Relaxed structures from a DFT study of MgCp2 adsorbed on Si(100)-(2×1), with one NH2 and one H on each dimer, and every NH2 on the same side of the row

They can include metastable forms and reference structures, such as a clean host or a free molecule. Learned potentials proposed many of the starting structures, and made any amorphous part.

A slab (C10H38MgN4Si56), relaxed in r2SCAN+rVV10 with the first 32 atoms held:
109
Lattice="10.8715 0 0 0 10.8715 0 0 0 32" pbc="T T F"
H 0.806 0.806 5.006
H 6.239 0.804 5
H 1.912 1.912 5.006
H 7.35 1.914 5
H 3.524 3.524 5.006
H 8.957 3.522 5
H 4.63 4.63 5.006
H 10.068 4.632 5
H 0.804 6.239 5
H 6.242 6.242 5.006
H 7.348 7.348 5.006
H 1.914 7.35 5
H 3.522 8.957 5
H 8.959 8.959 5.006
H 4.632 10.068 5
H 10.066 10.066 5.006
Si 0 0 5.928
Si 5.436 0 5.928
Si 2.718 2.718 5.928
Si 8.154 2.718 5.928
Si 0 5.436 5.928
Si 5.436 5.436 5.928
Si 2.718 8.154 5.928
Si 8.154 8.154 5.928
Si 4.077 1.359 7.287
Si 9.513 1.359 7.287
Si 1.359 4.077 7.287
Si 6.795 4.077 7.287
Si 4.077 6.795 7.287
Si 9.513 6.795 7.287
Si 1.359 9.513 7.287
Si 6.795 9.513 7.287
Si 8.135 0.025 8.643
Si 5.463 2.691 8.644
Si 10.846 2.738 8.642
Si 8.181 5.41 8.644
Si 2.697 5.465 8.639
Si 0.018 8.138 8.65
Si 5.408 8.175 8.64
Si 2.735 10.853 8.649
Si 1.343 1.358 9.93
Si 4.08 4.08 9.907
Si 6.793 6.794 9.91
Si 9.513 9.528 9.933
Si 6.804 1.355 10.085
Si 9.516 4.068 10.085
Si 1.363 6.8 10.079
Si 4.074 9.508 10.079
Si 2.706 2.74 11.218
Si 5.457 5.415 11.23
Si 8.133 8.166 11.225
Si 0 0.001 11.278
Si 8.176 2.696 11.495
Si 0.014 5.431 11.47
Si 2.72 8.153 11.491
Si 5.443 10.857 11.471
Si 4 1.437 12.661
Si 1.447 4.021 12.746
Si 6.742 4.13 12.729
Si 4.168 6.703 12.706
Si 9.438 6.873 12.669
Si 9.59 1.281 12.789
Si 6.85 9.424 12.754
Si 1.296 9.578 12.766
Si 2.241 0.532 13.924
Si 4.939 3.182 13.914
Si 7.69 5.934 13.917
Si 10.346 8.634 13.93
Si 0.541 2.235 13.993
Si 3.274 4.931 13.966
Si 5.937 7.593 13.971
Si 8.639 10.331 13.997
H 2.683 0.253 15.319
H 5.287 2.687 15.276
H 8.173 5.59 15.286
H 10.639 8.195 15.325
N 3 5.487 15.642
N 5.384 7.849 15.649
N 0.354 2.719 15.654
H 2.343 6.273 15.7
H 4.609 8.519 15.722
N 8.158 10.522 15.658
H 7.448 0.336 15.883
H 10.528 3.417 15.88
H 6.581 4.287 16.133
H 1.54 9.374 16.053
H 2.579 4.748 16.205
H 6.129 8.249 16.22
H 0.351 1.998 16.363
H 8.879 10.538 16.366
C 2.088 8.849 16.819
C 6.183 4.654 17.066
Mg 4.505 6.345 17.082
H 0.785 7.093 17.23
H 3.83 10.187 17.186
C 1.701 7.639 17.422
C 3.299 9.268 17.402
H 4.495 3.251 17.478
H 7.566 6.331 17.575
C 5.094 4.097 17.785
C 6.711 5.722 17.835
C 2.687 7.285 18.37
C 3.683 8.304 18.357
C 4.953 4.822 18.987
C 5.949 5.823 19.018
H 2.615 6.481 19.089
H 4.508 8.389 19.052
H 4.215 4.639 19.754
H 6.103 6.538 19.813

A slab (C10H38MgN4Si56), relaxed in r2SCAN+rVV10 with the first 32 atoms held:
109
Lattice="10.8715 0 0 0 10.8715 0 0 0 32" pbc="T T F"
H 0.806 0.806 5.006
H 6.239 0.804 5
H 1.912 1.912 5.006
H 7.35 1.914 5
H 3.524 3.524 5.006
H 8.957 3.522 5
H 4.63 4.63 5.006
H 10.068 4.632 5
H 0.804 6.239 5
H 6.242 6.242 5.006
H 7.348 7.348 5.006
H 1.914 7.35 5
H 3.522 8.957 5
H 8.959 8.959 5.006
H 4.632 10.068 5
H 10.066 10.066 5.006
Si 0 0 5.928
Si 5.436 0 5.928
Si 2.718 2.718 5.928
Si 8.154 2.718 5.928
Si 0 5.436 5.928
Si 5.436 5.436 5.928
Si 2.718 8.154 5.928
Si 8.154 8.154 5.928
Si 4.077 1.359 7.287
Si 9.513 1.359 7.287
Si 1.359 4.077 7.287
Si 6.795 4.077 7.287
Si 4.077 6.795 7.287
Si 9.513 6.795 7.287
Si 1.359 9.513 7.287
Si 6.795 9.513 7.287
Si 8.133 0.025 8.641
Si 5.455 2.693 8.645
Si 10.848 2.739 8.641
Si 8.18 5.415 8.645
Si 2.697 5.463 8.642
Si 0.02 8.131 8.646
Si 5.409 8.174 8.641
Si 2.742 10.852 8.648
Si 1.354 1.361 9.922
Si 4.072 4.079 9.919
Si 6.793 6.798 9.917
Si 9.509 9.515 9.921
Si 6.793 1.351 10.079
Si 9.521 4.078 10.081
Si 1.364 6.797 10.082
Si 4.077 9.507 10.084
Si 2.699 2.737 11.238
Si 5.459 5.413 11.234
Si 8.13 8.174 11.238
Si 0.021 10.847 11.24
Si 8.164 2.706 11.465
Si 0.017 5.435 11.482
Si 2.721 8.15 11.493
Si 5.443 10.853 11.482
Si 9.591 1.271 12.693
Si 3.991 1.424 12.674
Si 6.748 4.129 12.731
Si 4.169 6.703 12.709
Si 9.439 6.879 12.677
Si 1.437 4.019 12.774
Si 6.858 9.436 12.782
Si 1.304 9.583 12.765
Si 2.21 0.552 13.931
Si 4.946 3.171 13.91
Si 7.698 5.927 13.924
Si 10.348 8.646 13.927
Si 0.452 2.232 13.963
Si 3.288 4.924 13.969
Si 5.947 7.585 13.97
Si 8.681 10.383 13.98
H 2.646 0.253 15.325
H 5.293 2.689 15.278
H 8.171 5.593 15.295
H 10.628 8.222 15.329
N 10.675 2.68 15.5
N 8.46 0.002 15.635
N 3.046 5.467 15.657
N 5.397 7.83 15.657
H 4.625 8.502 15.74
H 2.354 6.22 15.755
H 7.705 0.627 15.882
H 10.078 1.998 15.953
H 1.544 9.333 16.068
H 0.359 3.175 16.181
H 6.611 4.262 16.156
H 6.14 8.208 16.242
H 2.717 4.713 16.257
H 8.629 10.209 16.377
C 2.082 8.79 16.829
C 6.206 4.631 17.085
Mg 4.538 6.332 17.096
H 0.756 7.045 17.216
H 3.827 10.111 17.224
C 1.676 7.58 17.419
C 3.291 9.191 17.424
H 4.521 3.225 17.495
H 7.599 6.294 17.604
C 5.114 4.077 17.8
C 6.734 5.696 17.857
C 2.649 7.207 18.373
C 3.659 8.214 18.375
C 4.97 4.799 19.004
C 5.968 5.797 19.04
H 2.567 6.396 19.083
H 4.47 8.292 19.087
H 4.23 4.617 19.768
H 6.124 6.509 19.837

A slab (C10H38MgN4Si56), relaxed in r2SCAN+rVV10 with the first 32 atoms held:
109
Lattice="10.8715 0 0 0 10.8715 0 0 0 32" pbc="T T F"
H 0.806 0.806 5.006
H 6.239 0.804 5
H 1.912 1.912 5.006
H 7.35 1.914 5
H 3.524 3.524 5.006
H 8.957 3.522 5
H 4.63 4.63 5.006
H 10.068 4.632 5
H 0.804 6.239 5
H 6.242 6.242 5.006
H 7.348 7.348 5.006
H 1.914 7.35 5
H 3.522 8.957 5
H 8.959 8.959 5.006
H 4.632 10.068 5
H 10.066 10.066 5.006
Si 0 0 5.928
Si 5.436 0 5.928
Si 2.718 2.718 5.928
Si 8.154 2.718 5.928
Si 0 5.436 5.928
Si 5.436 5.436 5.928
Si 2.718 8.154 5.928
Si 8.154 8.154 5.928
Si 4.077 1.359 7.287
Si 9.513 1.359 7.287
Si 1.359 4.077 7.287
Si 6.795 4.077 7.287
Si 4.077 6.795 7.287
Si 9.513 6.795 7.287
Si 1.359 9.513 7.287
Si 6.795 9.513 7.287
Si 8.133 0.025 8.647
Si 5.465 2.696 8.641
Si 10.846 2.739 8.646
Si 8.175 5.407 8.642
Si 2.697 5.458 8.643
Si 0.025 8.137 8.644
Si 5.414 8.175 8.644
Si 2.736 10.847 8.643
Si 1.349 1.35 9.923
Si 4.089 4.08 9.915
Si 6.791 6.784 9.917
Si 9.521 9.523 9.925
Si 6.803 1.368 10.086
Si 9.503 4.069 10.086
Si 1.361 6.797 10.077
Si 4.075 9.511 10.078
Si 2.742 2.698 11.21
Si 8.172 8.132 11.214
Si 10.867 0.006 11.272
Si 5.436 5.436 11.255
Si 5.443 0 11.466
Si 8.155 2.716 11.514
Si 0 5.429 11.463
Si 2.729 8.143 11.48
Si 4.012 1.423 12.72
Si 1.446 3.987 12.663
Si 4.151 6.721 12.748
Si 9.449 6.859 12.721
Si 6.884 9.427 12.671
Si 1.3 9.572 12.728
Si 9.583 1.29 12.789
Si 6.715 4.155 12.757
Si 2.212 0.507 13.926
Si 10.366 8.659 13.926
Si 0.525 2.256 13.963
Si 4.906 3.223 13.953
Si 3.176 4.923 13.954
Si 7.649 5.963 13.954
Si 5.949 7.691 13.957
Si 8.619 10.349 13.965
H 2.602 0.139 15.328
H 10.734 8.269 15.328
H 5.272 2.825 15.351
H 8.042 5.603 15.355
N 0.163 2.926 15.516
N 7.966 10.721 15.525
N 2.537 5.226 15.557
H 1.752 5.866 15.583
N 5.649 8.313 15.568
H 5.03 9.116 15.596
H 0.884 3.533 15.896
H 7.38 9.994 15.924
H 8.549 0.266 16.238
H 10.62 2.363 16.245
H 5.633 5.249 16.225
H 8.253 2.631 16.316
H 3.192 5.482 16.287
H 5.347 7.65 16.273
C 5.502 5.284 17.299
C 8.303 2.622 17.397
H 4.014 3.661 17.666
H 9.77 4.241 17.835
H 6.855 1.019 17.947
H 6.916 6.895 17.92
C 4.663 4.429 18.062
C 9.094 3.483 18.202
C 6.194 6.139 18.196
C 7.555 1.78 18.261
Mg 6.866 3.958 18.602
C 4.838 4.758 19.429
C 5.783 5.812 19.512
C 7.881 2.122 19.598
C 8.831 3.176 19.562
H 4.327 4.295 20.261
H 9.291 3.645 20.419
H 6.119 6.293 20.419
H 7.491 1.65 20.488
